Relaxed structures: P63/mcm Ti5Si3(10-10) on I-43m Pd16S7(110)

3 cells of Ti5Si3(10-10) on 2 of Pd16S7(110), with [1-213] along [001]; the film is strained by +1.3% and −1.7% in the plane and +0.5% along its normal. The learned potential PET-MAD placed the film on the substrate, for up to three pairs of terminations. DFT then relaxed up to 6 Å on each side of the interface, with the rest of the substrate held and the rest of the film rigid, and the same atoms of each slab alone.

The interface (64 Pd, 28 S, 36 Si and 60 Ti atoms), relaxed in r2SCAN+rVV10:
188
Lattice="5.1709 7.3128 0 -10.3418 7.3128 0 0 0 38.4" pbc="T T F"
S -5.098 3.763 7.306
S 2.658 3.763 7.306
S -0.801 2.208 7.365
S -7.996 7.3 7.366
S -0.24 7.3 7.366
S -3.386 9.521 7.365
Pd -2.921 3.132 7.515
Pd -6.42 5.606 7.512
Pd 1.336 5.606 7.512
Pd -5.506 10.444 7.515
Pd -1.923 5.687 7.676
Pd -4.341 7.395 7.679
Pd 3.416 7.395 7.679
Pd -4.508 13 7.676
Pd 0.663 0.944 8.842
Pd -1.922 8.257 8.842
Pd -0.401 3.869 8.923
Pd -6.561 8.222 8.923
Pd 1.195 8.222 8.923
Pd -2.986 11.182 8.923
S -3.388 6.177 9.398
S 4.368 6.177 9.398
Pd 2.203 3.114 9.455
Pd -0.382 10.427 9.455
Pd -3.027 3.994 10.079
Pd -5.568 5.788 10.077
Pd 2.188 5.788 10.077
Pd -5.613 11.307 10.079
S -0.008 5.434 10.548
S -5.214 9.116 10.547
S 2.543 9.116 10.547
S -2.593 12.746 10.548
Pd -0.433 2.133 11.085
Pd -8.185 7.617 11.084
Pd -0.429 7.617 11.084
Pd -3.019 9.446 11.085
Pd -3.012 6.708 11.599
Pd 4.744 6.708 11.599
S 1.774 2.511 11.699
S -0.812 9.824 11.699
Pd -1.324 4.563 12.167
Pd -5.598 7.586 12.167
Pd 2.158 7.586 12.167
Pd -3.909 11.876 12.167
Pd -4.571 4.505 12.268
Pd 3.185 4.505 12.268
Pd -8.156 6.695 13.588
S -0.015 0.033 13.72
Pd -1.373 1.887 13.675
S -2.807 3.689 13.708
S -2.611 7.318 13.711
Pd -3.93 9.196 13.659
Pd 0.635 9.245 13.682
Pd -7.207 9.287 13.686
S -5.36 11.021 13.744
Pd -1.777 10.973 13.698
Pd 0.788 3.702 13.84
S -5.99 5.932 13.769
Pd -0.411 6.715 13.78
S 1.791 6.083 13.972
Pd -7.142 11.782 15.232
Pd -3.876 11.978 15.248
Pd -1.498 4.611 15.274
Pd -5.618 7.66 15.252
Pd 2.127 7.767 15.548
S -0.697 9.835 15.512
S -8.576 9.754 15.702
Pd -5.367 4.78 15.803
Pd -3.14 6.702 15.793
Pd 4.654 6.732 15.821
Pd -8.144 7.345 16.1
Pd -2.865 9.47 16.125
Pd -0.494 2.22 16.216
Pd 0.803 5.392 16.341
Pd -0.589 7.715 16.431
S -5.054 9.344 16.737
S -2.585 1.966 17.338
Pd -3.094 4.198 17.472
Pd -5.388 11.477 17.459
Pd -5.948 6.481 17.887
Pd 2.175 3.871 17.974
S -3.633 6.384 18.018
Pd -0.016 9.91 17.951
Pd -2.426 11.28 18.025
S 4.341 6.348 18.077
S -8.149 6.257 18.197
Pd -9.113 8.625 18.166
S -0.345 6.097 18.268
Pd 2.114 6.94 18.487
Pd -0.518 3.419 18.626
Pd -2.337 8.486 18.602
Pd -6.341 9.197 18.685
Ti -3.114 2.456 19.721
Ti -2.194 5.533 19.817
Ti -0.533 0.628 19.878
Ti -3.991 10.381 19.863
Ti -6.584 12.151 19.873
Ti -4.757 7.351 19.992
Ti -0.104 7.681 20.176
Ti 1.641 2.726 20.333
Ti 0.819 5.185 20.261
Ti -6.971 5.252 20.266
Ti -7.866 7.591 20.301
Ti -0.97 10.131 20.279
Si -4.46 4.708 20.769
Si 2.367 7.23 20.846
Si -0.915 3.278 20.885
Si -2.549 8.13 20.924
Si -4.327 12.952 20.875
Si -6.194 9.541 20.969
Si 0.713 1.043 22.13
Si 2.535 4.431 22.126
Si -0.997 5.954 22.084
Si 0.838 9.314 22.055
Si -2.729 10.852 22.107
Si -6.095 6.936 22.156
Ti -1.812 1.555 22.537
Ti -2.699 3.993 22.531
Ti -3.541 6.407 22.527
Ti 4.18 6.413 22.517
Ti -4.365 8.861 22.573
Ti -5.276 11.29 22.571
Ti 0.346 3.673 23.089
Ti -5.698 4.296 23.092
Ti -8.262 6.11 23.144
Ti 1.183 6.719 23.085
Ti -1.338 8.578 23.112
Ti -7.468 9.147 23.146
Ti 1.155 9.453 24.649
Ti 0.36 0.945 24.677
Si -1.522 3.028 24.683
Ti 2.873 4.581 24.674
Si -3.841 4.941 24.685
Ti -1.34 5.823 24.659
Ti -5.724 7.011 24.688
Si 3.04 7.376 24.679
Si -3.219 7.88 24.687
Si -5.573 9.811 24.695
Ti -3.07 10.703 24.668
Si -4.978 12.786 24.689
Ti 0.323 3.668 26.32
Ti -5.687 4.294 26.319
Ti -8.295 6.106 26.32
Ti 1.208 6.731 26.319
Ti -1.401 8.544 26.32
Ti -7.41 9.169 26.319
Ti -1.821 1.543 26.819
Ti -2.683 3.982 26.819
Ti -3.544 6.419 26.819
Ti 4.212 6.42 26.819
Ti -4.406 8.857 26.819
Ti -5.268 11.294 26.819
Si 0.706 1.064 27.222
Si 2.547 4.461 27.223
Si -1.018 5.939 27.222
Si -6.072 6.898 27.223
Si 0.823 9.336 27.223
Si -2.741 10.815 27.222
Si -0.915 3.232 28.598
Si -4.451 4.727 28.599
Si 2.444 7.165 28.599
Si -2.638 8.107 28.598
Si -6.174 9.602 28.599
Si -4.362 12.983 28.598
Ti 1.627 2.761 29.001
Ti -6.991 5.199 29.001
Ti 0.763 5.199 29
Ti -7.855 7.637 29
Ti -0.097 7.636 29.001
Ti -0.96 10.075 29
Ti -0.505 0.633 29.552
Ti -3.135 2.45 29.555
Ti -2.229 5.508 29.552
Ti -4.859 7.325 29.555
Ti -3.953 10.384 29.552
Ti -6.583 12.2 29.555
Ti -0.519 3.372 31.035
Ti -4.853 4.588 31.036
Ti 2.042 7.026 31.036
Ti -2.243 8.247 31.035
Ti -6.576 9.463 31.036
Ti -3.966 13.123 31.035
Si 1.93 4.245 31.155
Si -0.403 6.155 31.154
Si -6.688 6.682 31.155
Si -9.021 8.593 31.154
Si 0.206 9.12 31.155
Si -2.127 11.03 31.154

The strained slab of P63/mcm Ti5Si3(10-10) alone (36 Si and 60 Ti atoms), relaxed in r2SCAN+rVV10:
96
Lattice="5.1709 7.3128 0 -10.3418 7.3128 0 0 0 25.6" pbc="T T F"
Ti -0.424 0.667 7.224
Ti -3.225 2.406 7.224
Ti -2.148 5.542 7.224
Ti -4.949 7.281 7.224
Ti -3.872 10.417 7.224
Ti -6.672 12.156 7.224
Ti 1.622 2.754 7.671
Ti -6.996 5.192 7.671
Ti 0.761 5.192 7.664
Ti -7.857 7.63 7.664
Ti -0.101 7.63 7.672
Ti -0.962 10.068 7.664
Si -0.92 3.229 7.807
Si -4.453 4.719 7.806
Si 2.441 7.156 7.806
Si -2.644 8.105 7.806
Si -6.177 9.594 7.806
Si -4.367 12.98 7.806
Si 0.731 1.064 9.436
Si 2.514 4.444 9.436
Si -0.992 5.939 9.436
Si -6.104 6.881 9.436
Si 0.791 9.319 9.436
Si -2.716 10.814 9.435
Ti -1.824 1.536 9.702
Ti -2.687 3.973 9.705
Ti -3.548 6.411 9.702
Ti 4.208 6.411 9.705
Ti -4.41 8.848 9.705
Ti -5.271 11.286 9.702
Ti 0.295 3.652 10.267
Ti -5.668 4.294 10.266
Ti -8.323 6.089 10.266
Ti 1.226 6.732 10.266
Ti -1.428 8.527 10.266
Ti -7.392 9.169 10.266
Ti 0.357 0.936 11.914
Si -1.526 3.007 11.888
Ti 2.888 4.573 11.914
Si -3.847 4.939 11.888
Ti -1.367 5.811 11.914
Ti -5.73 7.011 11.914
Si 3.047 7.377 11.888
Si -3.249 7.883 11.888
Ti 1.164 9.448 11.914
Si -5.571 9.815 11.888
Ti -3.09 10.686 11.914
Si -4.973 12.758 11.888
Ti 0.318 3.661 13.533
Ti -5.691 4.286 13.532
Ti -8.3 6.098 13.533
Ti 1.203 6.723 13.532
Ti -1.405 8.536 13.533
Ti -7.415 9.161 13.532
Ti -1.825 1.535 14.032
Ti -2.687 3.974 14.032
Ti -3.549 6.411 14.032
Ti 4.207 6.412 14.032
Ti -4.411 8.849 14.032
Ti -5.272 11.286 14.032
Si 0.702 1.056 14.435
Si 2.542 4.453 14.436
Si -1.022 5.931 14.435
Si -6.076 6.89 14.436
Si 0.819 9.328 14.436
Si -2.746 10.807 14.435
Si -0.919 3.224 15.811
Si -4.455 4.719 15.812
Si 2.439 7.157 15.812
Si -2.643 8.1 15.811
Si -6.179 9.594 15.812
Si -4.366 12.975 15.811
Ti 1.622 2.753 16.214
Ti -6.996 5.191 16.214
Ti 0.759 5.191 16.213
Ti -7.859 7.629 16.213
Ti -0.101 7.628 16.214
Ti -0.965 10.067 16.213
Ti -0.51 0.625 16.765
Ti -3.14 2.442 16.768
Ti -2.233 5.5 16.765
Ti -4.863 7.317 16.768
Ti -3.957 10.376 16.765
Ti -6.587 12.192 16.768
Ti -0.523 3.364 18.248
Ti -4.857 4.58 18.249
Ti 2.038 7.018 18.249
Ti -2.247 8.239 18.248
Ti -6.581 9.455 18.249
Ti -3.971 13.115 18.248
Si 1.925 4.237 18.368
Si -0.408 6.147 18.367
Si -6.693 6.674 18.368
Si -9.026 8.585 18.367
Si 0.202 9.112 18.368
Si -2.131 11.022 18.367

The interface (64 Pd, 28 S, 36 Si and 60 Ti atoms), relaxed in r2SCAN+rVV10:
188
Lattice="5.1709 7.3128 0 -10.3418 7.3128 0 0 0 38.4" pbc="T T F"
Pd 0.542 0.77 7.198
Pd -2.044 8.082 7.198
Pd -0.457 3.764 7.258
Pd -6.637 8.133 7.256
Pd 1.119 8.133 7.256
Pd -3.043 11.077 7.258
S -3.376 6.198 7.476
S 4.38 6.198 7.476
Pd -8.204 10.328 7.88
Pd -0.448 10.328 7.88
Pd -3.035 4.003 8.147
Pd -5.621 11.316 8.147
Pd -5.559 5.784 8.15
Pd 2.197 5.784 8.15
S -2.552 1.847 8.541
S -7.755 5.52 8.547
S 0.001 5.52 8.547
S -5.137 9.16 8.541
Pd -0.41 2.081 9.358
Pd -8.245 7.624 9.356
Pd -0.488 7.624 9.356
Pd -2.995 9.394 9.358
Pd -3.087 6.606 9.764
Pd 4.67 6.606 9.764
S 1.755 2.487 10.045
S -0.83 9.8 10.045
Pd -1.269 4.587 10.237
Pd -5.594 7.652 10.231
Pd 2.162 7.652 10.231
Pd -3.854 11.899 10.237
Pd -4.621 4.433 10.371
Pd 3.136 4.433 10.371
S -2.728 3.682 11.832
S -5.972 5.975 11.827
S 1.785 5.975 11.827
S -5.314 10.995 11.832
Pd -1.329 1.842 11.898
Pd 0.748 3.666 11.893
Pd -8.175 6.679 11.896
Pd -0.419 6.679 11.896
S -2.616 7.279 11.876
S 5.14 7.279 11.876
Pd -7.136 9.239 11.888
Pd -3.914 9.155 11.898
Pd 0.62 9.239 11.888
Pd -1.838 10.979 11.893
Pd -4.571 4.505 13.347
Pd 3.185 4.505 13.347
Pd -1.324 4.563 13.448
Pd -5.598 7.586 13.448
Pd 2.158 7.586 13.448
Pd -3.909 11.876 13.448
S -0.72 9.88 13.905
S 1.817 2.575 13.966
Pd -3.012 6.697 14.014
Pd 4.754 6.724 13.997
Pd -0.378 2.195 14.536
Pd -0.403 7.656 14.462
Pd -2.893 9.459 14.513
Pd -8.185 7.667 14.564
S -5.097 9.169 14.957
S -0.113 5.493 15.097
S 2.613 9.11 15.053
S -2.687 12.778 15.139
Pd 2.09 5.776 15.464
Pd -3.05 3.92 15.619
Pd -5.693 5.815 15.598
Pd -5.645 11.294 15.573
S 4.249 6.2 16.141
Pd -0.451 10.438 16.132
Pd 2.079 3.205 16.169
S -3.481 6.083 16.208
Pd 1.31 8.078 16.587
Pd -6.472 8.532 16.615
Pd 0.514 0.81 16.712
Pd -1.838 7.965 16.718
Pd -3.053 11.126 16.715
Pd -0.55 4.045 16.824
Pd -4.557 13.013 17.84
Pd 1.332 5.64 18.059
Pd -4.788 7.111 18.067
S -3.164 9.199 18.098
S -0.47 2.257 18.221
Pd -3.46 2.711 18.156
S -0.154 7.353 18.278
S -0.62 11.198 18.449
Pd -2.813 5.249 18.477
Pd -7.207 5.947 18.495
S -7.706 8.425 18.518
Pd -5.197 10.19 18.533
S -7.199 11.561 18.545
Pd 3.448 7.485 18.586
Ti -9.552 8.221 19.885
Ti -2.535 10.658 19.887
Ti -0.758 5.771 19.972
Ti -5.321 12.502 20.012
Ti -1.755 2.748 20.053
Ti -3.405 7.649 20.052
Ti 1.251 7.883 20.195
Ti -5.483 5.47 20.379
Ti -6.367 7.842 20.4
Ti -7.37 10.211 20.444
Ti 0.462 10.341 20.427
Ti 2.202 5.424 20.496
Si -8.116 5.895 20.848
Si 0.529 3.515 20.916
Si -3.014 5.026 20.882
Si -4.832 9.886 20.948
Si 3.743 7.439 20.965
Si -1.177 8.459 20.972
Si -2.946 2.164 22.224
Si 0.405 6.218 22.221
Si -4.661 7.122 22.244
Si -8.226 8.537 22.208
Si -1.318 11.056 22.196
Si -6.402 11.919 22.268
Ti -0.402 1.788 22.617
Ti -1.291 4.222 22.621
Ti -2.119 6.689 22.631
Ti -3.021 9.115 22.632
Ti -3.85 11.552 22.614
Ti -4.754 13.949 22.593
Ti -4.281 4.515 23.143
Ti -6.876 6.319 23.14
Ti 1.74 3.909 23.232
Ti 2.592 6.908 23.215
Ti 0.023 8.821 23.243
Ti -6.047 9.365 23.203
Ti -2.619 2.378 24.766
Si -0.131 3.258 24.78
Si -2.458 5.182 24.77
Ti 0.027 6.073 24.77
Ti -4.343 7.249 24.771
Si 4.448 7.616 24.772
Si -1.855 8.151 24.784
Ti -8.576 8.484 24.762
Si -4.176 10.062 24.776
Ti -1.674 10.958 24.758
Ti -6.06 12.123 24.781
Si -3.566 13.017 24.767
Ti 1.714 3.911 26.412
Ti -4.296 4.536 26.411
Ti -6.904 6.348 26.412
Ti 2.599 6.974 26.411
Ti -0.01 8.786 26.412
Ti -6.019 9.411 26.411
Ti -0.429 1.786 26.911
Ti -1.292 4.225 26.911
Ti -2.153 6.661 26.911
Ti -3.015 9.1 26.911
Ti -3.877 11.536 26.911
Ti -4.739 13.975 26.911
Si -2.957 2.265 27.316
Si 0.373 6.182 27.314
Si -4.68 7.14 27.316
Si -8.245 8.619 27.314
Si -1.35 11.057 27.314
Si -6.404 12.016 27.316
Si 0.476 3.475 28.691
Si -3.06 4.969 28.692
Si -8.142 5.912 28.691
Si 3.835 7.407 28.692
Si -1.247 8.35 28.691
Si -4.783 9.845 28.692
Ti -5.6 5.441 29.093
Ti 2.154 5.442 29.092
Ti -6.464 7.879 29.092
Ti 1.294 7.879 29.093
Ti -7.324 10.316 29.093
Ti 0.431 10.317 29.092
Ti -1.744 2.692 29.647
Ti -0.838 5.751 29.645
Ti -3.468 7.567 29.647
Ti -9.456 8.188 29.645
Ti -2.562 10.626 29.645
Ti -5.191 12.443 29.647
Ti 0.872 3.615 31.127
Ti -3.461 4.831 31.128
Ti -7.746 6.052 31.127
Ti 3.433 7.268 31.128
Ti -0.851 8.49 31.127
Ti -5.185 9.706 31.128
Si 0.988 6.398 31.246
Si -5.297 6.924 31.247
Si -7.63 8.835 31.246
Si 1.597 9.362 31.247
Si -0.736 11.273 31.246
Si -7.021 11.8 31.247

The interface (64 Pd, 28 S, 36 Si and 60 Ti atoms), relaxed in r2SCAN+rVV10:
188
Lattice="5.1709 7.3128 0 -10.3418 7.3128 0 0 0 38.4" pbc="T T F"
S -0.801 2.208 7.415
S -5.098 3.763 7.356
S 2.658 3.763 7.356
S -7.996 7.3 7.416
S -0.24 7.3 7.416
S -3.386 9.521 7.415
Pd -2.921 3.132 7.565
Pd -6.42 5.606 7.562
Pd 1.336 5.606 7.562
Pd -5.506 10.444 7.565
Pd -1.923 5.687 7.726
Pd -4.341 7.395 7.729
Pd 3.416 7.395 7.729
Pd -4.508 13 7.726
Pd 0.663 0.944 8.892
Pd -1.922 8.257 8.892
Pd -0.401 3.869 8.973
Pd -6.561 8.222 8.973
Pd 1.195 8.222 8.973
Pd -2.986 11.182 8.973
S -3.388 6.177 9.448
S 4.368 6.177 9.448
Pd 2.203 3.114 9.505
Pd -0.382 10.427 9.505
Pd -3.027 3.994 10.129
Pd -5.568 5.788 10.127
Pd 2.188 5.788 10.127
Pd -5.613 11.307 10.129
S -0.008 5.434 10.598
S -5.214 9.116 10.597
S 2.543 9.116 10.597
S -2.593 12.746 10.598
Pd -0.433 2.133 11.135
Pd -8.185 7.617 11.134
Pd -0.429 7.617 11.134
Pd -3.019 9.446 11.135
Pd -3.012 6.708 11.649
Pd 4.744 6.708 11.649
S 1.774 2.511 11.749
S -0.812 9.824 11.749
Pd -1.324 4.563 12.217
Pd -5.598 7.586 12.217
Pd 2.158 7.586 12.217
Pd -3.909 11.876 12.217
Pd -4.571 4.505 12.318
Pd 3.185 4.505 12.318
S 0.001 0.035 13.736
S -2.824 3.654 13.72
S 1.776 5.874 13.734
Pd -0.403 6.666 13.722
S -2.573 7.356 13.742
Pd 0.562 9.266 13.715
Pd -1.349 1.865 13.766
Pd 0.799 3.62 13.761
Pd -8.17 6.703 13.787
Pd -3.909 9.19 13.816
Pd -7.034 9.272 13.837
Pd -1.857 11.076 13.842
S -5.253 11.039 13.908
S -5.974 6.138 13.972
Pd -1.385 4.539 15.274
Pd -4.74 4.617 15.313
Pd 2.11 7.49 15.316
Pd -7.041 11.742 15.411
Pd -5.57 7.675 15.649
S -8.482 9.863 15.616
S -0.799 9.895 15.606
Pd -3.954 11.932 15.591
Pd -3.031 6.712 15.811
Pd 4.664 6.768 15.828
Pd -8.303 7.673 16.296
Pd -0.484 7.678 16.256
Pd -0.282 2.239 16.39
Pd -2.898 9.488 16.396
S -2.494 1.83 16.763
S -0.073 5.504 16.837
Pd -3.136 3.919 17.343
S -2.797 12.915 17.4
S -4.9 9.306 17.506
Pd 2.098 5.664 17.596
Pd -5.654 5.543 17.858
Pd -0.465 10.112 17.94
Pd -8.194 10.302 17.94
Pd -5.565 11.505 17.904
S -3.354 6.125 17.994
S 4.292 6.401 18.035
Pd 1.202 8.046 18.346
Pd -6.712 7.949 18.375
Pd 0.544 0.78 18.835
Pd -1.165 5.191 18.945
Pd -3.049 10.767 18.906
Pd -1.644 2.367 19.078
Ti -8.052 6.034 19.835
Si -7.283 11.56 19.835
Ti 0.493 3.555 19.943
Si 0.652 6.368 19.912
Ti -5.252 9.601 19.942
Si 1.172 9.696 19.945
Ti -3.643 5.019 20.023
Si -5.499 6.853 20.035
Ti 3.214 7.177 19.973
Ti -1.222 8.459 19.961
Si -7.953 8.992 20.015
Si -0.946 11.267 19.97
Ti -5.513 12.407 21.529
Ti 0.564 0.911 21.607
Ti -2.055 2.735 21.639
Ti -1.164 5.804 21.637
Ti -2.845 10.623 21.591
Ti -3.768 7.571 21.666
Ti 1.888 5.436 21.972
Ti 1 7.9 22.009
Ti -5.943 5.427 22.098
Ti -6.767 7.872 22.067
Ti -7.59 10.318 22.107
Ti 0.122 10.333 22.124
Si -3.299 13.245 22.408
Si 0.2 3.512 22.49
Si -3.388 5.005 22.543
Si 3.526 7.397 22.48
Si -1.531 8.365 22.491
Si -5.065 9.826 22.477
Si 0.117 6.188 23.87
Si -4.995 7.117 23.906
Si -8.527 8.63 23.891
Si 1.905 9.562 23.894
Si -1.642 11.053 23.907
Si -6.716 12.049 23.869
Ti -0.723 1.795 24.27
Ti -1.585 4.231 24.28
Ti -2.436 6.674 24.296
Ti -3.318 9.098 24.286
Ti -4.181 11.544 24.257
Ti -5.03 13.982 24.261
Ti 1.422 3.914 24.795
Ti -4.601 4.533 24.825
Ti -7.23 6.345 24.765
Ti 2.314 6.988 24.786
Ti -0.306 8.784 24.805
Ti -6.308 9.418 24.785
Ti -2.923 2.397 26.42
Si -0.427 3.271 26.419
Si -2.748 5.192 26.419
Ti -0.25 6.06 26.419
Ti -4.647 7.272 26.42
Si 4.146 7.63 26.419
Si -2.151 8.146 26.419
Ti -8.868 8.498 26.419
Si -4.472 10.067 26.419
Ti -1.973 10.935 26.419
Ti -6.371 12.147 26.42
Si -3.874 13.022 26.419
Ti 1.408 3.916 28.015
Ti -4.582 4.543 28.014
Ti -7.21 6.353 28.015
Ti 2.312 6.981 28.014
Ti -0.315 8.791 28.015
Ti -6.306 9.418 28.014
Ti -0.724 1.792 28.591
Ti -1.588 4.229 28.589
Ti -2.448 6.667 28.591
Ti -3.312 9.104 28.589
Ti -4.172 11.542 28.591
Ti -5.035 13.979 28.589
Si 0.105 6.199 28.899
Si -5.004 7.137 28.9
Si -8.513 8.636 28.899
Si 1.89 9.575 28.9
Si -1.618 11.074 28.899
Si -6.728 12.012 28.9
Si 0.185 3.487 30.439
Si -3.357 4.975 30.439
Si 3.537 7.412 30.439
Si -1.538 8.362 30.439
Si -5.081 9.85 30.439
Si -3.262 13.237 30.439
Ti -5.895 5.448 30.671
Ti 1.859 5.451 30.671
Ti -6.759 7.888 30.671
Ti 0.999 7.885 30.671
Ti -7.619 10.323 30.671
Ti 0.135 10.326 30.671
Ti -2.107 2.675 31.098
Ti -1.068 5.788 31.1
Ti -3.831 7.551 31.098
Ti -9.686 8.226 31.1
Ti -2.791 10.663 31.1
Ti -5.554 12.426 31.098

The strained slab of P63/mcm Ti5Si3(10-10) alone (36 Si and 60 Ti atoms), relaxed in r2SCAN+rVV10:
96
Lattice="5.1709 7.3128 0 -10.3418 7.3128 0 0 0 25.6" pbc="T T F"
Si 2.984 4.5 7.189
Si 0.719 6.361 7.19
Si -5.634 6.938 7.19
Si -7.898 8.798 7.189
Si 1.257 9.377 7.19
Si -1.003 11.234 7.19
Ti 0.547 3.581 7.325
Ti -3.739 4.842 7.325
Ti -8.071 6.018 7.325
Ti 3.154 7.28 7.325
Ti -1.178 8.456 7.325
Ti -5.463 9.717 7.325
Ti 0.584 0.866 8.818
Ti -2.052 2.682 8.818
Ti -1.14 5.742 8.819
Ti -3.775 7.557 8.819
Ti -2.863 10.617 8.819
Ti -5.499 12.432 8.818
Ti -5.905 5.43 9.339
Ti 0.99 7.868 9.339
Ti -7.629 10.305 9.339
Ti 1.852 5.43 9.366
Ti -6.766 7.868 9.367
Ti 0.128 10.306 9.368
Si 0.171 3.459 9.768
Si -3.363 4.964 9.769
Si 3.532 7.402 9.768
Si -1.552 8.334 9.769
Si -5.086 9.84 9.769
Si -3.276 13.21 9.769
Si 0.075 6.181 11.149
Si -4.99 7.118 11.149
Si -8.543 8.617 11.149
Si 1.904 9.556 11.149
Si -1.649 11.055 11.149
Si -6.714 11.993 11.149
Ti -0.734 1.775 11.547
Ti -1.596 4.212 11.544
Ti -2.458 6.65 11.547
Ti -3.32 9.087 11.544
Ti -4.181 11.525 11.547
Ti -5.044 13.962 11.544
Ti 1.409 3.898 12.066
Ti -4.601 4.525 12.067
Ti -7.209 6.335 12.066
Ti 2.294 6.963 12.066
Ti -0.314 8.773 12.067
Ti -6.324 9.4 12.066
Ti -2.932 2.379 13.688
Si -0.436 3.253 13.687
Si -2.757 5.174 13.687
Ti -0.259 6.042 13.687
Ti -4.656 7.254 13.688
Si 4.137 7.612 13.687
Si -2.16 8.129 13.687
Ti -8.877 8.48 13.687
Si -4.481 10.049 13.687
Ti -1.983 10.918 13.687
Ti -6.38 12.13 13.688
Si -3.883 13.004 13.687
Ti 1.399 3.898 15.282
Ti -4.591 4.525 15.282
Ti -7.219 6.335 15.282
Ti 2.303 6.963 15.282
Ti -0.324 8.773 15.282
Ti -6.315 9.4 15.282
Ti -0.733 1.774 15.859
Ti -1.597 4.211 15.857
Ti -2.457 6.649 15.859
Ti -3.321 9.086 15.857
Ti -4.181 11.524 15.859
Ti -5.044 13.961 15.857
Si 0.096 6.181 16.167
Si -5.013 7.119 16.168
Si -8.522 8.618 16.167
Si 1.881 9.557 16.168
Si -1.627 11.056 16.167
Si -6.737 11.994 16.168
Si 0.176 3.469 17.707
Si -3.366 4.957 17.707
Si 3.528 7.395 17.707
Si -1.547 8.344 17.707
Si -5.09 9.832 17.707
Si -3.271 13.22 17.707
Ti -5.904 5.43 17.938
Ti 1.85 5.433 17.939
Ti -6.768 7.87 17.939
Ti 0.99 7.867 17.938
Ti -7.628 10.305 17.938
Ti 0.126 10.308 17.939
Ti -2.116 2.658 18.366
Ti -1.077 5.77 18.367
Ti -3.84 7.533 18.366
Ti -9.695 8.208 18.367
Ti -2.8 10.645 18.367
Ti -5.563 12.408 18.366
